Relaxed crystal structures

Th2Tl3 (P4/m), relaxed in r2SCAN:
{"group": "P4/m", "cell": {"a": 7.808, "c": 4.751}, "sites": [["Th", "4j", 0.1952, 0.3741, 0], ["Tl", "1a", 0, 0, 0], ["Tl", "1d", 0.5, 0.5, 0.5], ["Tl", "4k", 0.1029, 0.6862, 0.5]]}

Dy5AuTl4 (P4/mmm), relaxed in r2SCAN:
{"group": "P4/mmm", "cell": {"a": 3.584, "c": 20.147}, "sites": [["Dy", "1a", 0, 0, 0], ["Dy", "2g", 0, 0, 0.207], ["Dy", "2g", 0, 0, 0.4135], ["Au", "1d", 0.5, 0.5, 0.5], ["Tl", "2h", 0.5, 0.5, 0.1035], ["Tl", "2h", 0.5, 0.5, 0.3096]]}

Dy5AuTl4 (P4/mmm), relaxed in PBEsol:
{"group": "P4/mmm", "cell": {"a": 3.547, "c": 19.943}, "sites": [["Dy", "1a", 0, 0, 0], ["Dy", "2g", 0, 0, 0.2067], ["Dy", "2g", 0, 0, 0.4132], ["Au", "1d", 0.5, 0.5, 0.5], ["Tl", "2h", 0.5, 0.5, 0.1031], ["Tl", "2h", 0.5, 0.5, 0.3089]]}

Y6CdTl5 (Cmmm), relaxed in r2SCAN:
{"group": "Cmmm", "cell": {"a": 5.329, "b": 16.013, "c": 7.54}, "sites": [["Y", "4k", 0, 0, 0.2505], ["Y", "8n", 0, 0.333, 0.2477], ["Cd", "2b", 0.5, 0, 0], ["Tl", "2c", 0.5, 0, 0.5], ["Tl", "4i", 0, 0.1621, 0], ["Tl", "4j", 0, 0.1668, 0.5]]}

SrCaTl (Pnma), relaxed in r2SCAN:
{"group": "Pnma", "cell": {"a": 8.017, "b": 5.366, "c": 10.015}, "sites": [["Sr", "4c", 0.0276, 0.25, 0.1845], ["Ca", "4c", 0.1517, 0.25, 0.5665], ["Tl", "4c", 0.2532, 0.25, 0.8834]]}

SrCaTl (Pnma), relaxed in PBEsol:
{"group": "Pnma", "cell": {"a": 7.853, "b": 5.315, "c": 9.95}, "sites": [["Sr", "4c", 0.0293, 0.25, 0.1857], ["Ca", "4c", 0.1529, 0.25, 0.5651], ["Tl", "4c", 0.2499, 0.25, 0.8816]]}

Na5Pd2Tl5 (R-3m), relaxed in r2SCAN:
{"group": "R-3m", "cell": {"a": 5.073, "c": 38.566}, "sites": [["Na", "3a", 0, 0, 0], ["Na", "6c", 0, 0, 0.1966], ["Na", "6c", 0, 0, 0.2744], ["Pd", "6c", 0, 0, 0.4297], ["Tl", "3b", 0, 0, 0.5], ["Tl", "6c", 0, 0, 0.0982], ["Tl", "6c", 0, 0, 0.3577]]}

Na5Pd2Tl5 (C2/m), relaxed in r2SCAN:
{"group": "C2/m", "cell": {"a": 15.3, "b": 4.768, "c": 7.692, "beta": 88.93}, "sites": [["Tl", "2a", 0, 0, 0], ["Na", "2c", 0, 0, 0.5], ["Na", "4i", 0.5036, 0, 0.2451], ["Na", "4i", 0.8325, 0, 0.2507], ["Pd", "4i", 0.1923, 0, 0.2616], ["Tl", "4i", 0.6712, 0, 0.0196], ["Tl", "4i", 0.6675, 0, 0.48]]}

Na5Ag2Tl5 (R-3m), relaxed in r2SCAN:
{"group": "R-3m", "cell": {"a": 5.198, "c": 39.449}, "sites": [["Na", "3a", 0, 0, 0], ["Na", "6c", 0, 0, 0.1939], ["Na", "6c", 0, 0, 0.2747], ["Ag", "6c", 0, 0, 0.4274], ["Tl", "3b", 0, 0, 0.5], ["Tl", "6c", 0, 0, 0.1009], ["Tl", "6c", 0, 0, 0.3548]]}

PrTl2 (Cmmm), relaxed in r2SCAN:
{"group": "Cmmm", "cell": {"a": 4.788, "b": 15.072, "c": 4.802}, "sites": [["Pr", "4i", 0, 0.3472, 0], ["Tl", "2a", 0, 0, 0], ["Tl", "2c", 0.5, 0, 0.5], ["Tl", "4j", 0, 0.1768, 0.5]]}

Tl2In (Cmmm), relaxed in r2SCAN:
{"group": "Cmmm", "cell": {"a": 4.676, "b": 14.105, "c": 5.255}, "sites": [["In", "4i", 0, 0.3255, 0], ["Tl", "2a", 0, 0, 0], ["Tl", "2c", 0.5, 0, 0.5], ["Tl", "4j", 0, 0.1669, 0.5]]}
